Relaxed structures: Au8Al3 with Zn on 3 of 32 Au sites and Bi on 5 of 12 Al sites

The cell and atoms relaxed within their starting symmetry. The learned potential PET-MAD chose the sites of any additives.

The crystal (Al7Au29Bi5Zn3), relaxed in r2SCAN:
44
Lattice="7.6691 0.0496 0.0346 3.8761 6.6941 0.0379 3.9135 2.3257 16.6375" pbc="T T T"
Bi 7.875 0.345 0.369
Bi 7.429 4.783 0.38
Au 6.41 2.408 1.629
Au 10.012 4.812 1.867
Au 6.403 6.96 2.119
Zn 8.939 7 2.63
Au 3.86 2.649 2.895
Au 8.71 2.755 3.278
Au 5.887 4.513 3.419
Au 11.472 6.746 3.544
Al 6.361 2.277 4.541
Al 10.227 4.471 4.508
Al 6.651 6.679 4.673
Au 9.17 6.71 5.32
Au 7.738 4.336 5.726
Au 3.818 2.368 5.759
Au 8.684 1.557 5.856
Au 4.695 5.142 5.874
Au 6.354 2.341 7.268
Au 10.09 4.353 7.399
Au 6.662 6.623 7.414
Al 11.552 6.763 7.884
Al 3.884 2.163 8.406
Al 7.68 4.439 8.598
Au 5.032 4.527 8.734
Au 9.16 6.628 8.771
Au 8.953 2.206 8.931
Au 6.038 2.305 10.197
Au 6.699 6.678 10.275
Au 11.54 6.714 10.557
Au 10.949 3.294 10.783
Au 8.205 3.929 11.231
Bi 8.987 6.69 12.043
Al 13.152 8.317 11.982
Bi 5.467 4.589 12.131
Au 3.724 2.28 13.501
Au 11.696 6.96 13.696
Au 8.718 2.865 14.151
Zn 6.236 2.431 14.359
Zn 10.401 4.733 14.397
Au 9.022 6.853 15.066
Au 5.205 4.724 15.153
Au 13.985 7.329 15.664
Bi 7.845 4.537 16.396
